Relaxed structures from a DFT study of a free-standing 2.23 nm thick (110) film of NiAl (Pm-3m); 11 atomic layers

They can include metastable forms, forms that only their symmetry keeps from distorting, and reference structures, such as a clean host or a free molecule. Many lattices were held, and may come from another functional.

A film (11 Al and 11 Ni atoms), relaxed in PBEsol:
22
Lattice="2.8616 0 0 0 4.0469 0 0 0 35.2" pbc="T T F"
Al 1.431 2.023 7.393
Ni 0 0 7.58
Al 1.431 0 9.497
Ni 0 2.023 9.519
Ni 0 0 11.512
Al 1.431 2.023 11.533
Al 1.431 0 13.548
Ni 0 2.023 13.554
Ni 0 0 15.575
Al 1.431 2.023 15.576
Al 1.431 0 17.6
Ni 0 2.023 17.6
Ni 0 0 19.625
Al 1.431 2.023 19.624
Ni 0 2.023 21.646
Al 1.431 0 21.652
Ni 0 0 23.688
Al 1.431 2.023 23.667
Al 1.431 0 25.703
Ni 0 2.023 25.681
Ni 0 0 27.62
Al 1.431 2.023 27.807

A film (11 Al and 11 Ni atoms), relaxed in r2SCAN:
22
Lattice="2.8616 0 0 0 4.0469 0 0 0 35.2" pbc="T T F"
Al 1.431 2.023 7.403
Ni 0 0 7.58
Al 1.431 0 9.494
Ni 0 2.023 9.521
Ni 0 0 11.514
Al 1.431 2.023 11.528
Ni 0 2.023 13.55
Al 1.431 0 13.551
Ni 0 0 15.58
Al 1.431 2.023 15.574
Al 1.431 0 17.6
Ni 0 2.023 17.6
Ni 0 0 19.62
Al 1.431 2.023 19.626
Al 1.431 0 21.649
Ni 0 2.023 21.65
Ni 0 0 23.686
Al 1.431 2.023 23.672
Al 1.431 0 25.706
Ni 0 2.023 25.679
Ni 0 0 27.62
Al 1.431 2.023 27.797
